Relaxed structures from a DFT study of Cu substituting for Si at the Σ7 (321)[-111] symmetric tilt grain boundary in diamond-cubic Si

They can include metastable forms and reference structures, such as a clean host or a free molecule. Learned potentials proposed many of the starting structures, and made any amorphous part.

A periodic cell (CuSi251, net moment 1 μB), relaxed in r2SCAN:
252
Lattice="12.5729 -5.8805 0 3.1432 11.7609 0 0 0 30.6674" pbc="T T T"
Si 6.671 -1.773 0.156
Si 3.529 4.106 0.157
Si 12.957 4.108 0.156
Si 5.871 0.252 0.952
Si 2.729 6.131 0.951
Si 12.158 6.133 0.954
Si 3.55 0.427 1.088
Si 12.98 0.429 1.09
Si 9.836 6.309 1.091
Si 13.004 -3.332 1.23
Si 9.859 2.547 1.231
Si 6.718 8.425 1.231
Si 2.767 2.523 1.684
Si 12.195 2.525 1.684
Si 9.053 8.406 1.687
Si 9.783 -1.375 2.039
Si 6.64 4.505 2.039
Si 3.496 10.386 2.033
Si 12.115 -1.38 2.207
Si 8.972 4.5 2.208
Si 5.828 10.378 2.204
Si 12.245 -5.077 2.725
Si 9.101 0.804 2.731
Si 5.96 6.683 2.733
Si 6.776 0.821 2.989
Si 3.634 6.701 2.986
Si 13.063 6.702 2.99
Si 9.035 -2.966 3.617
Si 5.892 2.915 3.617
Si 2.747 8.795 3.608
Si 6.688 -2.932 3.811
Si 3.546 2.945 3.806
Si 12.973 2.947 3.807
Si 3.544 -0.89 4.365
Si 12.976 -0.887 4.368
Si 5.913 -0.825 4.442
Si 9.833 4.994 4.37
Si 2.773 5.052 4.436
Si 12.203 5.054 4.442
Si 0.424 1.222 4.984
Si 9.85 1.22 4.994
Si 6.71 7.101 4.998
Si 2.764 1.201 5.15
Si 12.189 1.204 5.149
Si 9.05 7.085 5.155
Si 12.209 -2.579 5.799
Si 9.848 -2.533 5.786
Si 6.706 3.35 5.786
Si 9.065 3.305 5.803
Si 3.559 9.23 5.773
Si 5.92 9.186 5.802
Si 9.05 -0.441 6.508
Si 5.917 5.441 6.516
Si 15.345 5.444 6.496
Si 6.694 -0.413 6.603
Si 3.557 5.463 6.593
Si 12.986 5.463 6.602
Si 9.054 -4.187 7.275
Si 3.559 1.639 7.321
Si 12.977 1.638 7.32
Si 5.915 1.701 7.282
Si 9.841 7.523 7.328
Si 2.761 7.573 7.251
Si 12.992 -2.157 7.985
Si 5.913 -2.117 8.026
Si 9.847 3.729 7.989
Si 2.776 3.758 8.015
Si 12.2 3.759 8.024
Si 6.702 9.61 7.989
Si 9.826 -0.052 8.72
Si 12.183 -0.075 8.733
Si 0.417 -0.037 8.7
Si 6.704 5.84 8.73
Si 2.777 -0.061 8.755
Si 9.065 5.817 8.757
Si 9.839 -3.765 9.446
Si 12.198 -3.834 9.431
Si 9.064 2.05 9.435
Si 5.903 7.932 9.429
Si 3.545 8.001 9.412
Si 6.702 2.128 9.457
Si 6.684 -1.686 10.209
Si 3.565 4.192 10.19
Si 12.986 4.186 10.202
Si 2.763 10.078 10.216
Si 9.036 -1.696 10.253
Si 5.917 4.207 10.272
Si 2.754 6.325 10.842
Si 12.974 0.331 10.903
Si 3.573 0.364 10.935
Si 5.936 0.461 10.914
Si 9.866 6.239 10.934
Si 12.227 6.328 10.906
Si 12.984 -3.437 11.601
Si 12.229 2.445 11.605
Si 2.777 2.469 11.584
Si 9.834 2.457 11.613
Si 6.665 8.343 11.606
Si 9.045 8.334 11.593
Si 5.85 10.417 12.348
Si 12.149 -1.36 12.353
Si 9.024 4.554 12.369
Si 3.521 10.436 12.431
Si 9.822 -1.286 12.482
Si 6.656 4.663 12.523
Si 3.375 6.906 13.013
Si 6.729 0.936 13.092
Si 13.05 6.793 13.073
Si 12.26 -5.064 13.171
Si 9.094 0.848 13.179
Si 5.81 6.817 13.194
Si 6.84 -2.999 13.683
Si 13.294 2.774 13.678
Si 3.694 2.922 13.678
Si 9.126 -2.926 14.059
Si 5.977 2.996 14.066
Si 5.899 -0.938 14.181
Si 12.366 4.885 14.193
Si 2.721 4.988 14.172
Cu 2.958 8.954 14.207
Si 10.039 4.178 14.436
Si 13.049 -1.68 14.472
Si 3.622 -1.635 14.463
Si 13.016 -3.986 15.175
Si 9.932 1.884 15.165
Si 6.693 7.825 15.181
Si 2.755 1.799 15.491
Si 12.25 1.759 15.525
Si 9.018 7.631 15.469
Si 9.884 5.608 16.243
Si 13.003 -0.28 16.307
Si 3.543 -0.234 16.293
Si 5.866 -0.439 16.427
Si 12.216 5.433 16.422
Si 2.755 5.487 16.422
Si 8.985 -2.561 16.568
Si 5.854 3.334 16.573
Si 2.748 9.302 16.57
Si 6.643 -2.547 17.011
Si 3.518 3.383 17.02
Si 13.002 3.346 17.068
Si 12.224 -4.513 17.398
Si 9.086 1.368 17.37
Si 5.903 7.267 17.388
Si 6.747 1.373 17.534
Si 9.892 -4.503 17.55
Si 3.569 7.316 17.557
Si 9.754 -0.812 18.067
Si 6.622 5.088 18.056
Si 3.449 10.958 18.138
Si 2.637 -0.807 18.336
Si 12.08 -0.821 18.342
Si 8.958 5.054 18.291
Si 12.965 -2.911 18.963
Si 9.815 2.961 18.957
Si 6.671 8.856 18.955
Si 2.741 2.945 19.145
Si 9.018 8.81 19.142
Si 12.155 2.938 19.16
Si 5.885 0.89 19.703
Si 2.736 6.771 19.712
Si 12.165 6.766 19.71
Si 3.514 0.836 19.777
Si 12.938 0.832 19.79
Si 9.796 6.701 19.766
Si 9.001 -1.222 20.333
Si 5.866 4.664 20.326
Si 15.286 4.677 20.38
Si 6.661 -1.206 20.484
Si 3.523 4.683 20.492
Si 12.945 4.678 20.506
Si 9.79 -3.304 21.141
Si 12.151 -3.347 21.132
Si 9.001 2.533 21.125
Si 6.644 2.578 21.141
Si 5.858 8.418 21.124
Si 3.497 8.46 21.151
Si 9.793 0.44 21.85
Si 6.651 6.324 21.847
Si 0.365 0.449 21.881
Si 2.726 0.422 21.939
Si 12.152 0.417 21.945
Si 9.009 6.293 21.929
Si 12.945 -1.691 22.615
Si 9.797 4.186 22.613
Si 6.655 10.07 22.61
Si 5.868 -1.641 22.658
Si 2.73 4.239 22.664
Si 12.151 4.242 22.673
Si 9.003 -3.729 23.327
Si 5.859 2.152 23.327
Si 2.716 8.031 23.334
Si 3.506 2.119 23.366
Si 12.934 2.12 23.366
Si 9.792 7.997 23.353
Si 9.007 0.044 24.062
Si 6.646 0.063 24.087
Si 3.503 5.944 24.093
Si 5.865 5.925 24.06
Si 12.932 5.947 24.097
Si 15.294 5.931 24.084
Si 12.155 -2.12 24.784
Si 9.796 -2.05 24.767
Si 6.651 3.831 24.767
Si 9.008 3.76 24.782
Si 5.867 9.642 24.78
Si 3.509 9.712 24.772
Si 2.725 1.682 25.545
Si 12.153 1.683 25.544
Si 9.011 7.562 25.535
Si 12.948 -4.189 25.602
Si 9.804 1.687 25.587
Si 6.662 7.568 25.585
Si 3.487 -0.459 26.241
Si 12.917 -0.457 26.242
Si 9.772 5.423 26.239
Si 5.845 -0.357 26.265
Si 2.702 5.523 26.269
Si 12.13 5.526 26.271
Si 6.648 -2.459 26.917
Si 9.019 -2.456 26.939
Si 3.505 3.422 26.923
Si 5.875 3.425 26.94
Si 12.934 3.424 26.922
Si 2.732 9.305 26.942
Si 9.837 -4.536 27.685
Si 6.694 1.343 27.681
Si 3.552 7.223 27.683
Si 12.163 -4.608 27.825
Si 9.02 1.271 27.816
Si 5.878 7.151 27.815
Si 2.693 -0.923 28.419
Si 12.122 -0.921 28.419
Si 8.979 4.959 28.418
Si 9.764 -0.855 28.509
Si 6.621 5.026 28.509
Si 3.478 10.906 28.51
Si 2.573 3.002 29.018
Si 12.002 3.003 29.018
Si 8.86 8.883 29.015
Si 12.863 -2.972 29.394
Si 9.719 2.906 29.389
Si 6.577 8.785 29.389
Si 3.517 0.946 29.514
Si 12.947 0.948 29.515
Si 9.804 6.828 29.516
Si 5.787 1.657 29.791
Si 2.644 7.537 29.792
Si 12.073 7.54 29.794
Si 8.98 -1.918 30.501
Si 5.838 3.962 30.5
Si 2.693 9.841 30.498

A periodic cell (CuSi251, net moment 1 μB), relaxed in r2SCAN:
252
Lattice="12.5729 -5.8805 0 3.1432 11.7609 0 0 0 30.6674" pbc="T T T"
Si 6.677 -1.777 0.164
Si 3.534 4.103 0.167
Si 12.965 4.099 0.169
Si 5.876 0.249 0.96
Si 2.733 6.128 0.963
Si 12.166 6.127 0.961
Si 3.553 0.421 1.099
Si 12.984 0.417 1.095
Si 9.843 6.301 1.095
Si 13.01 -3.347 1.247
Si 9.867 2.537 1.242
Si 6.721 8.418 1.238
Si 2.774 2.519 1.698
Si 12.204 2.513 1.699
Si 9.057 8.398 1.692
Si 6.645 4.493 2.046
Si 9.788 -1.387 2.051
Si 3.501 10.361 2.08
Si 12.122 -1.392 2.22
Si 8.979 4.491 2.216
Si 5.835 10.369 2.222
Si 9.108 0.791 2.748
Si 5.962 6.67 2.741
Si 12.251 -5.095 2.753
Si 6.779 0.806 3.002
Si 3.636 6.684 3.006
Si 13.067 6.685 3.003
Si 9.038 -2.981 3.627
Si 5.897 2.902 3.628
Si 2.754 8.764 3.678
Si 6.689 -2.95 3.82
Si 3.549 2.933 3.827
Si 12.977 2.923 3.829
Si 3.543 -0.912 4.39
Si 12.979 -0.909 4.387
Si 9.837 4.975 4.381
Si 5.916 -0.844 4.457
Si 2.777 5.042 4.466
Si 12.207 5.034 4.457
Si 0.427 1.19 5.021
Si 9.858 1.201 5.018
Si 6.709 7.076 5.008
Si 2.768 1.184 5.167
Si 12.202 1.181 5.181
Si 9.049 7.066 5.162
Si 9.848 -2.554 5.799
Si 12.21 -2.602 5.818
Si 6.709 3.329 5.8
Si 9.071 3.287 5.819
Si 5.916 9.151 5.822
Si 3.556 9.171 5.878
Si 9.056 -0.462 6.53
Si 5.917 5.419 6.533
Si 15.348 5.405 6.544
Si 6.693 -0.439 6.62
Si 3.557 5.44 6.634
Si 12.989 5.438 6.62
Si 9.05 -4.211 7.281
Si 3.558 1.611 7.34
Si 5.915 1.676 7.291
Si 9.837 7.498 7.335
Si 12.99 1.607 7.363
Si 2.774 7.511 7.426
Si 12.989 -2.189 8.007
Si 5.899 -2.148 8.037
Si 2.771 3.73 8.036
Si 9.856 3.711 8.006
Si 12.211 3.736 8.048
Si 6.684 9.557 8.01
Si 2.774 -0.109 8.747
Si 9.842 -0.066 8.743
Si 6.697 5.812 8.748
Si 0.414 -0.104 8.759
Si 12.203 -0.1 8.779
Si 9.06 5.797 8.767
Si 12.189 -3.878 9.437
Si 9.833 -3.785 9.45
Si 9.068 2.034 9.449
Si 6.707 2.11 9.46
Si 5.901 7.89 9.488
Si 3.545 7.877 9.678
Si 6.686 -1.705 10.208
Si 3.548 4.135 10.22
Si 12.992 4.171 10.229
Si 9.03 -1.712 10.25
Si 5.903 4.177 10.278
Si 2.768 10.021 10.317
Si 3.587 0.29 10.911
Si 5.94 0.441 10.903
Si 9.861 6.227 10.941
Si 12.219 6.316 10.912
Si 12.988 0.311 10.967
Si 2.762 6.136 11.213
Si 2.759 2.371 11.531
Si 12.961 -3.443 11.598
Si 12.229 2.437 11.621
Si 9.846 2.453 11.621
Si 6.691 8.309 11.646
Si 9.059 8.327 11.603
Si 12.095 -1.376 12.335
Si 9.002 4.537 12.352
Si 5.876 10.4 12.352
Si 9.783 -1.285 12.48
Si 6.664 4.663 12.502
Si 3.555 10.501 12.525
Si 6.722 0.932 13.08
Si 13.014 6.799 13.084
Si 12.225 -5.025 13.174
Si 9.079 0.856 13.177
Si 5.866 6.783 13.226
Cu 3.541 6.815 13.389
Si 3.697 2.806 13.608
Si 6.85 -2.998 13.692
Si 13.221 2.868 13.698
Si 2.605 4.828 13.863
Si 5.975 2.996 14.031
Si 9.126 -2.912 14.065
Si 5.911 -0.936 14.182
Si 12.217 4.924 14.18
Si 2.939 8.93 14.17
Si 12.97 -1.713 14.453
Si 3.645 -1.641 14.462
Si 9.931 4.23 14.453
Si 12.985 -3.987 15.174
Si 9.869 1.934 15.16
Si 6.756 7.819 15.168
Si 2.73 1.801 15.464
Si 12.178 1.804 15.478
Si 9.053 7.67 15.505
Si 2.771 5.618 16.122
Si 13.011 -0.217 16.209
Si 3.546 -0.219 16.276
Si 9.854 5.641 16.278
Si 5.87 -0.407 16.421
Si 12.174 5.467 16.417
Si 5.853 3.368 16.53
Si 9.001 -2.524 16.564
Si 2.707 9.313 16.599
Si 3.507 3.489 16.873
Si 6.668 -2.499 17.023
Si 12.944 3.372 17.031
Si 12.205 -4.481 17.391
Si 9.07 1.402 17.364
Si 5.932 7.295 17.359
Si 9.875 -4.481 17.546
Si 6.734 1.412 17.524
Si 3.596 7.312 17.475
Si 9.785 -0.773 18.039
Si 6.609 5.11 18.046
Si 3.463 11.006 18.113
Si 2.65 -0.781 18.318
Si 12.125 -0.781 18.277
Si 8.938 5.082 18.314
Si 12.97 -2.873 18.935
Si 6.675 8.881 18.945
Si 2.747 3.033 19.038
Si 9.813 2.988 18.951
Si 12.159 2.961 19.149
Si 9.023 8.839 19.141
Si 3.513 0.908 19.717
Si 5.883 0.923 19.687
Si 2.74 6.79 19.652
Si 12.16 6.789 19.706
Si 12.946 0.854 19.763
Si 9.79 6.729 19.774
Si 9.018 -1.193 20.31
Si 5.862 4.688 20.314
Si 15.286 4.691 20.354
Si 6.671 -1.173 20.47
Si 3.521 4.712 20.461
Si 12.945 4.701 20.494
Si 9.793 -3.279 21.129
Si 12.156 -3.318 21.108
Si 6.645 2.604 21.132
Si 9.004 2.553 21.12
Si 5.866 8.442 21.111
Si 3.505 8.474 21.111
Si 9.799 0.459 21.841
Si 6.652 6.345 21.839
Si 12.158 0.434 21.924
Si 0.37 0.473 21.852
Si 2.731 0.471 21.892
Si 9.01 6.315 21.933
Si 12.946 -1.674 22.605
Si 5.878 -1.615 22.645
Si 9.799 4.205 22.609
Si 2.729 4.261 22.639
Si 6.662 10.112 22.579
Si 12.155 4.257 22.664
Si 9.008 -3.71 23.318
Si 3.509 2.144 23.349
Si 5.863 2.172 23.32
Si 2.721 8.044 23.305
Si 12.939 2.133 23.353
Si 9.796 8.02 23.351
Si 6.651 0.083 24.084
Si 9.013 0.059 24.056
Si 5.867 5.942 24.053
Si 15.3 5.946 24.063
Si 3.505 5.959 24.078
Si 12.937 5.963 24.088
Si 12.159 -2.109 24.777
Si 9.799 -2.036 24.766
Si 6.654 3.847 24.765
Si 9.013 3.773 24.779
Si 3.515 9.725 24.754
Si 5.875 9.669 24.756
Si 2.729 1.698 25.532
Si 12.161 1.693 25.536
Si 9.017 7.578 25.533
Si 12.952 -4.181 25.593
Si 9.81 1.699 25.585
Si 6.666 7.59 25.571
Si 3.491 -0.444 26.234
Si 12.921 -0.449 26.239
Si 9.778 5.435 26.237
Si 5.851 -0.345 26.263
Si 2.707 5.533 26.26
Si 12.137 5.535 26.266
Si 6.653 -2.449 26.92
Si 9.024 -2.449 26.94
Si 3.509 3.432 26.921
Si 5.88 3.433 26.939
Si 12.941 3.431 26.92
Si 2.74 9.313 26.936
Si 9.844 -4.53 27.685
Si 6.7 1.351 27.682
Si 3.557 7.231 27.68
Si 12.17 -4.608 27.823
Si 9.027 1.275 27.816
Si 5.884 7.161 27.806
Si 2.7 -0.918 28.416
Si 12.129 -0.922 28.419
Si 8.987 4.962 28.418
Si 9.77 -0.852 28.513
Si 6.627 5.033 28.508
Si 3.484 10.905 28.52
Si 2.58 3.003 29.022
Si 12.014 3.002 29.021
Si 8.868 8.884 29.019
Si 12.87 -2.975 29.398
Si 9.729 2.907 29.393
Si 6.584 8.789 29.389
Si 3.523 0.946 29.522
Si 12.955 0.943 29.52
Si 9.811 6.827 29.52
Si 5.794 1.657 29.797
Si 2.653 7.532 29.797
Si 12.082 7.536 29.799
Si 8.987 -1.92 30.508
Si 5.843 3.962 30.503
Si 2.703 9.832 30.522

A periodic cell (CuSi251, net moment 1 μB), relaxed in r2SCAN:
252
Lattice="12.5729 -5.8805 0 3.1432 11.7609 0 0 0 30.6674" pbc="T T T"
Si 6.671 -1.772 0.16
Si 3.529 4.107 0.157
Si 12.959 4.109 0.16
Si 5.875 0.254 0.956
Si 2.733 6.133 0.955
Si 12.162 6.134 0.958
Si 3.554 0.427 1.092
Si 12.984 0.429 1.094
Si 9.841 6.309 1.094
Si 13.008 -3.332 1.237
Si 9.865 2.547 1.238
Si 6.721 8.425 1.234
Si 2.771 2.524 1.688
Si 12.201 2.526 1.69
Si 9.057 8.405 1.689
Si 9.789 -1.374 2.044
Si 6.646 4.505 2.042
Si 3.502 10.386 2.04
Si 12.121 -1.379 2.213
Si 8.979 4.501 2.213
Si 5.835 10.378 2.208
Si 12.252 -5.077 2.733
Si 9.109 0.804 2.738
Si 5.966 6.683 2.736
Si 6.784 0.821 2.992
Si 3.641 6.701 2.99
Si 13.07 6.702 2.993
Si 9.044 -2.965 3.621
Si 5.901 2.915 3.62
Si 2.757 8.796 3.617
Si 6.696 -2.934 3.812
Si 3.554 2.946 3.81
Si 12.983 2.948 3.813
Si 3.556 -0.891 4.368
Si 12.985 -0.886 4.374
Si 5.926 -0.827 4.445
Si 9.843 4.994 4.375
Si 2.783 5.053 4.442
Si 12.213 5.056 4.448
Si 0.435 1.222 4.994
Si 9.864 1.221 5.001
Si 6.721 7.1 4.999
Si 2.774 1.199 5.149
Si 12.204 1.205 5.158
Si 9.061 7.085 5.159
Si 12.22 -2.576 5.806
Si 9.86 -2.533 5.789
Si 6.718 3.347 5.789
Si 9.078 3.305 5.809
Si 3.574 9.229 5.784
Si 5.935 9.184 5.805
Si 9.071 -0.44 6.515
Si 5.928 5.439 6.515
Si 15.361 5.443 6.509
Si 6.713 -0.416 6.603
Si 3.569 5.463 6.6
Si 13.001 5.466 6.607
Si 9.068 -4.185 7.279
Si 3.57 1.633 7.318
Si 12.997 1.641 7.329
Si 5.925 1.692 7.277
Si 9.855 7.522 7.331
Si 2.78 7.573 7.269
Si 13.006 -2.153 7.992
Si 5.932 -2.117 8.028
Si 9.865 3.729 7.994
Si 2.788 3.751 8.012
Si 12.218 3.763 8.03
Si 6.721 9.608 7.991
Si 0.433 -0.044 8.718
Si 9.859 -0.046 8.727
Si 6.715 5.834 8.727
Si 2.797 -0.064 8.756
Si 12.218 -0.064 8.756
Si 9.077 5.817 8.757
Si 12.216 -3.833 9.432
Si 9.074 2.049 9.434
Si 6.718 2.119 9.447
Si 5.926 7.928 9.428
Si 3.567 7.998 9.437
Si 9.857 -3.76 9.45
Si 6.715 -1.682 10.209
Si 3.569 4.18 10.186
Si 5.918 4.189 10.25
Si 13 4.193 10.209
Si 2.778 10.076 10.236
Si 9.064 -1.686 10.257
Si 3.606 0.355 10.934
Si 13.018 0.354 10.933
Si 5.969 0.46 10.919
Si 9.878 6.237 10.935
Si 2.804 6.311 10.871
Si 12.237 6.335 10.907
Si 12.991 -3.436 11.607
Si 2.789 2.453 11.582
Si 9.855 2.455 11.606
Si 12.222 2.459 11.604
Si 6.703 8.334 11.6
Si 9.073 8.339 11.587
Si 12.177 -1.351 12.349
Si 9.026 4.532 12.344
Si 5.878 10.416 12.329
Si 9.852 -1.264 12.488
Si 6.699 4.609 12.481
Si 3.552 10.455 12.461
Si 3.577 6.797 13.032
Si 6.768 0.924 13.108
Si 13.032 6.807 13.085
Si 12.25 -5.049 13.168
Si 9.142 0.868 13.203
Si 5.937 6.731 13.159
Si 6.852 -2.992 13.686
Si 3.707 2.876 13.684
Si 13.213 2.897 13.677
Si 9.138 -2.899 14.055
Si 5.993 2.975 14.055
Si 2.928 8.822 14.063
Si 5.9 -0.938 14.191
Si 2.771 4.939 14.179
Si 12.218 4.935 14.183
Si 3.624 -1.655 14.448
Si 13.072 -1.652 14.469
Si 9.942 4.225 14.452
Si 13 -3.973 15.172
Si 9.967 1.945 15.203
Si 6.724 7.799 15.156
Si 2.737 1.776 15.49
Si 12.324 1.844 15.543
Si 9.037 7.655 15.485
Si 3.499 -0.267 16.29
Si 13.008 -0.237 16.298
Si 9.836 5.624 16.276
Si 5.83 -0.43 16.436
Si 2.756 5.491 16.422
Si 12.18 5.477 16.419
Cu 2.817 9.26 16.437
Si 8.977 -2.518 16.562
Si 5.853 3.332 16.56
Si 6.64 -2.52 17.018
Si 3.52 3.366 17.009
Si 13.099 3.48 17.106
Si 12.178 -4.555 17.378
Si 9.078 1.386 17.371
Si 5.931 7.254 17.363
Si 6.734 1.376 17.536
Si 3.604 7.316 17.537
Si 9.852 -4.462 17.553
Si 9.749 -0.791 18.069
Si 6.607 5.072 18.061
Si 3.291 10.861 18.142
Si 2.536 -0.868 18.298
Si 12.076 -0.824 18.318
Si 8.94 5.065 18.321
Si 12.942 -2.936 18.949
Si 9.825 2.974 18.947
Si 6.65 8.844 18.95
Si 2.718 2.935 19.127
Si 9.002 8.822 19.142
Si 12.188 2.958 19.153
Si 3.452 0.805 19.749
Si 5.843 0.879 19.688
Si 2.738 6.782 19.685
Si 12.143 6.775 19.714
Si 12.94 0.829 19.773
Si 9.773 6.715 19.783
Si 8.986 -1.212 20.329
Si 5.846 4.66 20.324
Si 15.249 4.672 20.414
Si 6.643 -1.199 20.486
Si 3.503 4.677 20.481
Si 12.91 4.69 20.541
Si 9.77 -3.295 21.144
Si 12.131 -3.343 21.124
Si 8.996 2.534 21.115
Si 6.623 2.571 21.125
Si 5.841 8.412 21.123
Si 3.48 8.451 21.158
Si 9.783 0.443 21.849
Si 2.705 0.416 21.93
Si 12.144 0.424 21.932
Si 0.346 0.459 21.891
Si 6.631 6.319 21.85
Si 8.989 6.298 21.941
Si 12.93 -1.687 22.609
Si 9.768 4.186 22.62
Si 6.641 10.068 22.607
Si 5.854 -1.638 22.66
Si 2.714 4.241 22.656
Si 12.12 4.244 22.697
Si 8.988 -3.724 23.331
Si 5.851 2.153 23.321
Si 2.7 8.028 23.339
Si 3.496 2.118 23.353
Si 12.918 2.12 23.368
Si 9.776 8.001 23.361
Si 8.997 0.048 24.063
Si 6.636 0.066 24.088
Si 3.488 5.941 24.095
Si 5.849 5.925 24.064
Si 15.276 5.931 24.09
Si 12.914 5.952 24.108
Si 12.144 -2.118 24.781
Si 9.784 -2.046 24.77
Si 6.635 3.83 24.77
Si 8.991 3.759 24.79
Si 5.856 9.642 24.779
Si 3.497 9.711 24.774
Si 2.716 1.682 25.537
Si 12.142 1.682 25.547
Si 9 7.565 25.542
Si 12.939 -4.187 25.601
Si 9.793 1.688 25.592
Si 6.65 7.569 25.587
Si 3.479 -0.458 26.239
Si 12.906 -0.458 26.245
Si 9.761 5.424 26.244
Si 5.838 -0.355 26.267
Si 2.692 5.521 26.272
Si 12.119 5.529 26.281
Si 6.64 -2.457 26.922
Si 9.011 -2.454 26.943
Si 3.495 3.419 26.923
Si 5.864 3.423 26.943
Si 12.926 3.424 26.925
Si 2.724 9.305 26.945
Si 9.832 -4.533 27.69
Si 6.688 1.344 27.683
Si 3.545 7.223 27.684
Si 12.158 -4.606 27.828
Si 9.013 1.272 27.822
Si 5.871 7.152 27.817
Si 2.689 -0.922 28.419
Si 12.117 -0.922 28.424
Si 8.973 4.96 28.423
Si 9.758 -0.854 28.513
Si 6.615 5.025 28.51
Si 3.473 10.906 28.512
Si 2.568 3 29.021
Si 11.999 3.003 29.023
Si 8.857 8.884 29.02
Si 12.859 -2.972 29.4
Si 9.716 2.907 29.396
Si 6.574 8.786 29.392
Si 3.514 0.945 29.517
Si 12.944 0.947 29.519
Si 9.801 6.828 29.519
Si 5.784 1.657 29.795
Si 2.641 7.538 29.795
Si 12.071 7.541 29.8
Si 8.98 -1.917 30.506
Si 5.837 3.962 30.503
Si 2.695 9.842 30.503
